Relaxed point defects in Cd2Ir2O7 (Fd-3m)

Each is one defect in a periodic cell, named by the atoms that it adds and removes. Nearby atoms may have rearranged, and its site needn't be the most stable one. Unless it was free, the lattice is the bulk crystal's, which may come from another functional.

One O vacancy (Cd16Ir16O55), relaxed in PBEsol:
87
Lattice="0 10.0956 0 -10.0956 0 0 0 0 10.0956" pbc="T T T"
Ir -5.06 0.007 0.007
Ir -2.512 2.517 0.007
Ir -10.089 5.036 0.007
Ir -7.579 7.584 0.007
O -1.218 3.742 0.78
O -6.353 8.877 0.78
O -5.881 1.262 1.262
O -1.691 1.262 1.262
O -3.786 3.261 1.262
O -8.834 4.215 1.262
O -6.835 6.31 1.262
O -3.786 6.31 1.262
O -0.737 6.31 1.262
O -8.834 8.405 1.262
O -3.786 9.358 1.262
O -6.353 3.742 1.744
O -1.218 8.877 1.744
Ir -2.512 0.007 2.517
Ir -5.06 2.517 2.517
Ir -7.579 5.036 2.517
Cd -2.544 5.068 2.535
Ir -10.089 7.584 2.517
Cd -5.028 7.552 2.535
Cd -0.082 2.606 2.606
Cd -7.49 10.014 2.606
O -3.786 1.262 3.261
O -8.834 6.31 3.261
O -1.218 0.78 3.742
O -6.353 1.744 3.742
O -8.352 3.742 3.742
O -9.316 8.877 3.742
O -4.32 3.781 3.781
O -6.314 5.776 3.781
O -1.258 6.844 3.781
O -3.252 8.838 3.781
O -1.35 3.874 3.874
O -6.222 8.746 3.874
O -8.834 1.262 4.215
O -3.786 6.31 4.296
Ir -10.089 0.007 5.036
Ir -7.579 2.517 5.036
Ir -5.055 5.041 5.041
Ir -2.517 7.579 5.041
Cd -2.544 2.535 5.068
Cd -0.011 5.068 5.068
Cd -7.561 7.552 5.068
Cd -5.028 10.085 5.068
O -6.314 3.781 5.776
O -1.258 8.838 5.776
O -6.835 1.262 6.31
O -3.786 1.262 6.31
O -0.737 1.262 6.31
O -8.834 3.261 6.31
O -3.786 4.296 6.31
O -8.834 6.31 6.31
O -5.8 6.31 6.31
O -1.772 6.31 6.31
O -3.786 8.324 6.31
O -8.834 9.358 6.31
O -1.258 3.781 6.844
O -6.314 8.838 6.844
Ir -7.579 0.007 7.584
Ir -10.089 2.517 7.584
Cd -5.028 2.535 7.552
Ir -2.517 5.041 7.579
Cd -7.561 5.068 7.552
Ir -5.055 7.579 7.579
Cd -0.011 7.552 7.552
Cd -2.544 10.085 7.552
O -3.786 6.31 8.324
O -8.834 1.262 8.405
O -6.222 3.874 8.746
O -1.35 8.746 8.746
O -3.252 3.781 8.838
O -1.258 5.776 8.838
O -6.314 6.844 8.838
O -4.32 8.838 8.838
O -6.353 0.78 8.877
O -1.218 1.744 8.877
O -9.316 3.742 8.877
O -8.352 8.877 8.877
O -3.786 1.262 9.358
O -8.834 6.31 9.358
Cd -7.49 2.606 10.014
Cd -0.082 10.014 10.014
Cd -5.028 5.068 10.085
Cd -2.544 7.552 10.085
